Relaxed crystal structures

Hf2WC3 (Immm), relaxed in r2SCAN:
{"group": "Immm", "cell": {"a": 3.2, "b": 9.621, "c": 4.524}, "sites": [["W", "2a", 0, 0, 0], ["Hf", "4g", 0, 0.3322, 0], ["C", "2c", 0.5, 0.5, 0], ["C", "4h", 0, 0.3385, 0.5]]}

Hf2TaC2N (P63/mmc), relaxed in r2SCAN:
{"group": "P6_3/mmc", "cell": {"a": 3.207, "c": 15.772}, "sites": [["N", "2a", 0, 0, 0], ["Hf", "4f", "1/3", "2/3", 0.0887], ["C", "4f", "2/3", "1/3", 0.1662], ["Ta", "2b", 0, 0, 0.25]]}

Hf2WC3 (P63/mmc), relaxed in r2SCAN:
{"group": "P6_3/mmc", "cell": {"a": 3.178, "c": 15.896}, "sites": [["C", "2a", 0, 0, 0], ["Hf", "4f", "1/3", "2/3", 0.0859], ["C", "4f", "2/3", "1/3", 0.1713], ["W", "2b", 0, 0, 0.25]]}

HfTa2C3 (P63/mcm), relaxed in r2SCAN:
{"group": "P6_3/mcm", "cell": {"a": 5.48, "c": 10.603}, "sites": [["Ta", "2b", 0, 0, 0], ["Hf", "4d", "1/3", "2/3", 0], ["Ta", "6g", 0.6627, 0, 0.25], ["C", "12k", 0.3273, 0, 0.1246]]}

Hf5Ta2W2C9 (P-3m1), relaxed in r2SCAN:
{"group": "P-3m1", "cell": {"a": 3.177, "c": 23.791}, "sites": [["C", "1a", 0, 0, 0], ["Hf", "2d", "1/3", "2/3", 0.0575], ["C", "2d", "2/3", "1/3", 0.1145], ["W", "2c", 0, 0, 0.167], ["C", "2d", "2/3", "1/3", 0.2199], ["Hf", "2d", "1/3", "2/3", 0.2775], ["C", "2c", 0, 0, 0.3344], ["Ta", "2d", "2/3", "1/3", 0.3897], ["C", "2d", "1/3", "2/3", 0.4421], ["Hf", "1b", 0, 0, 0.5]]}

HfTa2C3 (Pmmn), relaxed in r2SCAN:
{"group": "Pmmn", "origin": 2, "cell": {"a": 3.182, "b": 15.699, "c": 5.519}, "sites": [["Hf", "4e", 0.25, 0.0854, 0.0838], ["Ta", "4e", 0.25, 0.5877, 0.4159], ["Ta", "2a", 0.25, 0.25, 0.7482], ["Ta", "2b", 0.25, 0.75, 0.7506], ["C", "4e", 0.25, 0.0016, 0.739], ["C", "4e", 0.25, 0.1655, 0.4198], ["C", "4e", 0.25, 0.6661, 0.088]]}

HfTa2C3 (C2/m), relaxed in r2SCAN:
{"group": "C2/m", "cell": {"a": 5.526, "b": 9.569, "c": 5.537, "beta": 109.47}, "sites": [["Hf", "4g", 0, 0.1668, 0], ["Ta", "2b", 0, 0.5, 0], ["Ta", "2c", 0, 0, 0.5], ["Ta", "4h", 0, 0.3318, 0.5], ["C", "4i", 0.2559, 0, 0.258], ["C", "8j", 0.25, 0.3351, 0.255]]}

HfTa2C3 (Cmcm), relaxed in r2SCAN:
{"group": "Cmcm", "cell": {"a": 9.537, "b": 5.508, "c": 21.011}, "sites": [["Ta", "4a", 0, 0, 0], ["Ta", "8e", 0.3333, 0, 0], ["C", "8f", 0, 0.337, 0.0605], ["C", "16h", 0.3352, 0.3314, 0.061], ["Ta", "8f", 0, 0.6668, 0.1279], ["Hf", "16h", 0.3333, 0.6667, 0.1256], ["C", "8f", 0, 0.9938, 0.1871], ["C", "16h", 0.3364, 0.0031, 0.1871], ["Ta", "4c", 0, 0.3286, 0.25], ["Ta", "8g", 0.331, 0.3356, 0.25]]}

HfTa2C3 (P63mc), relaxed in r2SCAN:
{"group": "P6_3mc", "cell": {"a": 3.184, "c": 15.717}, "sites": [["C", "2a", 0, 0, 0], ["Hf", "2b", "1/3", "2/3", 0.0903], ["C", "2b", "2/3", "1/3", 0.1727], ["Ta", "2a", 0, 0, 0.2569], ["C", "2b", "2/3", "1/3", 0.3408], ["Ta", "2b", "1/3", "2/3", 0.4168]]}
